Relaxed structures: I4/mmm Sr4P2O(001) on Fm-3m Li2Te(110)

4 cells of Sr4P2O(001) on 3 of Li2Te(110), with [1-10] along [001]; the film is strained by +1.4% and −4.4% in the plane and +0.9% along its normal. The learned potential PET-MAD placed the film on the substrate, for up to three pairs of terminations. DFT then relaxed up to 6 Å on each side of the interface, with the rest of the substrate held and the rest of the film rigid, and the same atoms of each slab alone.

The interface (48 Li, 12 O, 24 P, 48 Sr and 24 Te atoms), relaxed in r2SCAN+rVV10:
156
Lattice="0 6.484 0 -13.7547 0 0 0 0 53.76" pbc="T T F"
Te -11.454 3.242 6.859
Te -6.869 3.242 6.859
Te -2.284 3.242 6.859
Li -13.746 1.809 7.032
Li -9.161 1.809 7.032
Li -4.576 1.809 7.032
Li -13.748 4.674 7.034
Li -9.163 4.674 7.034
Li -4.578 4.674 7.034
Te -13.752 0 9.12
Te -9.167 0 9.12
Te -4.582 0 9.12
Li -11.461 1.647 9.138
Li -6.876 1.647 9.138
Li -2.291 1.647 9.138
Li -11.461 4.837 9.133
Li -6.877 4.837 9.133
Li -2.292 4.837 9.133
Li -9.17 1.621 11.427
Li -4.585 1.621 11.427
Li 0 1.621 11.427
Te -11.462 3.242 11.427
Te -6.877 3.242 11.427
Te -2.292 3.242 11.427
Li -9.17 4.863 11.427
Li -4.585 4.863 11.427
Li 0 4.863 11.427
Te -9.17 0 13.72
Te -4.585 0 13.72
Te 0 0 13.72
Li -11.462 1.621 13.72
Li -6.877 1.621 13.72
Li -2.292 1.621 13.72
Li -11.462 4.863 13.72
Li -6.877 4.863 13.72
Li -2.292 4.863 13.72
Li -9.17 1.621 16.012
Li -4.585 1.621 16.012
Li 0 1.621 16.012
Te -11.462 3.242 16.012
Te -6.877 3.242 16.012
Te -2.292 3.242 16.012
Li -9.17 4.863 16.012
Li -4.585 4.863 16.012
Li 0 4.863 16.012
Te -9.17 0 18.305
Te -4.585 0 18.305
Te 0 0 18.305
Li -11.462 1.621 18.305
Li -6.877 1.621 18.305
Li -2.292 1.621 18.305
Li -11.462 4.863 18.305
Li -6.877 4.863 18.305
Li -2.292 4.863 18.305
Li -13.666 1.787 20.527
Li -9.124 1.775 20.495
Li -4.628 4.708 20.494
Li -0.088 4.694 20.524
Li -4.738 1.582 20.602
Te -2.313 3.148 20.613
Te -11.441 3.334 20.617
Li -9.015 4.901 20.598
Te -6.876 3.243 20.813
Li -2.216 0.374 21.116
Li -11.539 6.109 21.117
Te -9.453 0.227 22.609
Te -4.298 6.252 22.609
Te -0.003 6.481 22.6
Li -11.74 1.66 23.409
Li -2.018 4.805 23.402
Li -5.748 1.725 23.517
Li -8.04 4.725 23.519
Sr -2.186 1.391 24.917
Sr -11.582 5.07 24.906
Sr -8.66 1.581 25.471
Sr -5.112 4.873 25.46
P -11.846 1.662 25.891
P -5.259 1.68 25.946
P -8.524 4.774 25.948
P -1.928 4.785 25.887
Sr -0.016 3.233 27.852
Sr -13.753 6.476 27.947
O -8.613 1.593 28.089
Sr -10.354 3.239 28.125
Sr -3.436 3.195 28.12
O -5.16 4.857 28.081
Sr -6.878 6.475 28.132
O -1.708 1.596 28.229
Sr -6.893 3.232 28.159
O -12.066 4.853 28.245
Sr -3.402 6.448 28.182
Sr -10.352 6.467 28.183
P -12.043 1.603 30.263
P -5.166 1.603 30.263
P -8.604 4.845 30.263
P -1.727 4.845 30.263
Sr -8.607 1.603 30.899
Sr -1.73 1.603 30.899
Sr -12.046 4.845 30.899
Sr -5.169 4.845 30.899
Sr -12.047 1.602 33.309
Sr -5.17 1.602 33.309
Sr -8.608 4.844 33.309
Sr -1.731 4.844 33.309
P -8.609 1.602 33.946
P -1.732 1.602 33.946
P -12.048 4.844 33.946
P -5.17 4.844 33.946
O -12.045 1.604 36.129
O -5.168 1.604 36.129
Sr -10.325 3.223 36.129
Sr -6.888 3.223 36.128
Sr -3.448 3.223 36.129
Sr -0.011 3.223 36.128
O -8.606 4.846 36.129
O -1.729 4.846 36.129
Sr -10.327 6.465 36.128
Sr -6.886 6.465 36.129
Sr -3.449 6.465 36.128
Sr -0.009 6.465 36.129
P -8.604 1.603 38.312
P -1.727 1.603 38.312
P -12.043 4.845 38.312
P -5.166 4.845 38.312
Sr -12.046 1.603 38.948
Sr -5.169 1.603 38.948
Sr -8.607 4.845 38.948
Sr -1.73 4.845 38.948
Sr -8.608 1.602 41.358
Sr -1.731 1.602 41.358
Sr -12.047 4.844 41.358
Sr -5.17 4.844 41.358
P -12.048 1.602 41.995
P -5.17 1.602 41.995
P -8.609 4.844 41.995
P -1.732 4.844 41.995
Sr -10.329 3.221 44.229
Sr -6.888 3.221 44.228
Sr -3.451 3.221 44.229
Sr -0.01 3.221 44.228
Sr -10.326 6.463 44.228
Sr -6.89 6.463 44.229
Sr -3.449 6.463 44.228
Sr -0.013 6.463 44.229
O -8.608 1.601 44.362
O -1.731 1.601 44.362
O -12.047 4.843 44.362
O -5.169 4.843 44.362
P -12.043 1.598 46.393
P -5.165 1.598 46.393
P -8.604 4.84 46.393
P -1.727 4.84 46.393
Sr -8.613 1.609 46.97
Sr -1.735 1.609 46.97
Sr -12.052 4.851 46.97
Sr -5.174 4.851 46.97

The strained slab of I4/mmm Sr4P2O(001) alone (12 O, 24 P and 48 Sr atoms), relaxed in r2SCAN+rVV10:
84
Lattice="0 6.484 0 -13.7547 0 0 0 0 35.84" pbc="T T F"
Sr -8.608 1.603 7.115
Sr -1.73 1.6 7.114
Sr -12.05 4.843 7.115
Sr -5.176 4.842 7.115
P -12.043 1.6 7.675
P -5.168 1.6 7.675
P -8.604 4.841 7.675
P -1.726 4.843 7.675
O -8.607 1.6 9.675
O -1.73 1.6 9.671
O -12.046 4.843 9.673
O -5.169 4.842 9.674
Sr -13.746 3.203 9.827
Sr -10.307 3.24 9.826
Sr -6.866 3.199 9.83
Sr -3.428 3.242 9.825
Sr -6.908 6.443 9.826
Sr -0.028 6.447 9.828
Sr -10.344 6.481 9.827
Sr -3.469 6.482 9.825
P -12.045 1.6 12.056
P -5.168 1.6 12.056
P -8.607 4.842 12.056
P -1.729 4.842 12.056
Sr -8.609 1.6 12.692
Sr -1.732 1.6 12.692
Sr -12.048 4.843 12.692
Sr -5.171 4.843 12.692
Sr -12.049 1.6 15.103
Sr -5.172 1.6 15.103
Sr -8.611 4.842 15.103
Sr -1.733 4.842 15.103
P -8.611 1.599 15.74
P -1.734 1.599 15.74
P -12.05 4.841 15.74
P -5.172 4.841 15.74
O -12.047 1.601 17.922
O -5.17 1.601 17.922
Sr -10.327 3.221 17.922
Sr -6.89 3.221 17.922
Sr -3.45 3.221 17.922
Sr -0.013 3.221 17.922
O -8.609 4.843 17.922
O -1.731 4.843 17.922
Sr -10.329 6.463 17.922
Sr -6.889 6.463 17.922
Sr -3.452 6.463 17.922
Sr -0.011 6.463 17.922
P -8.607 1.6 20.105
P -1.729 1.6 20.105
P -12.045 4.842 20.105
P -5.168 4.842 20.105
Sr -12.048 1.6 20.741
Sr -5.171 1.6 20.741
Sr -8.609 4.843 20.741
Sr -1.732 4.843 20.741
Sr -8.611 1.6 23.152
Sr -1.733 1.6 23.152
Sr -12.049 4.842 23.152
Sr -5.172 4.842 23.152
P -12.05 1.599 23.789
P -5.172 1.599 23.789
P -8.611 4.841 23.789
P -1.734 4.841 23.789
Sr -10.331 3.219 26.022
Sr -6.89 3.218 26.021
Sr -3.454 3.219 26.022
Sr -0.012 3.218 26.021
Sr -10.328 6.46 26.021
Sr -6.892 6.461 26.022
Sr -3.451 6.46 26.021
Sr -0.015 6.461 26.022
O -8.61 1.599 26.156
O -1.733 1.599 26.156
O -12.049 4.841 26.156
O -5.171 4.841 26.156
P -12.045 1.595 28.187
P -5.167 1.595 28.187
P -8.606 4.838 28.187
P -1.729 4.838 28.187
Sr -8.615 1.607 28.764
Sr -1.738 1.607 28.764
Sr -12.054 4.849 28.764
Sr -5.176 4.849 28.764
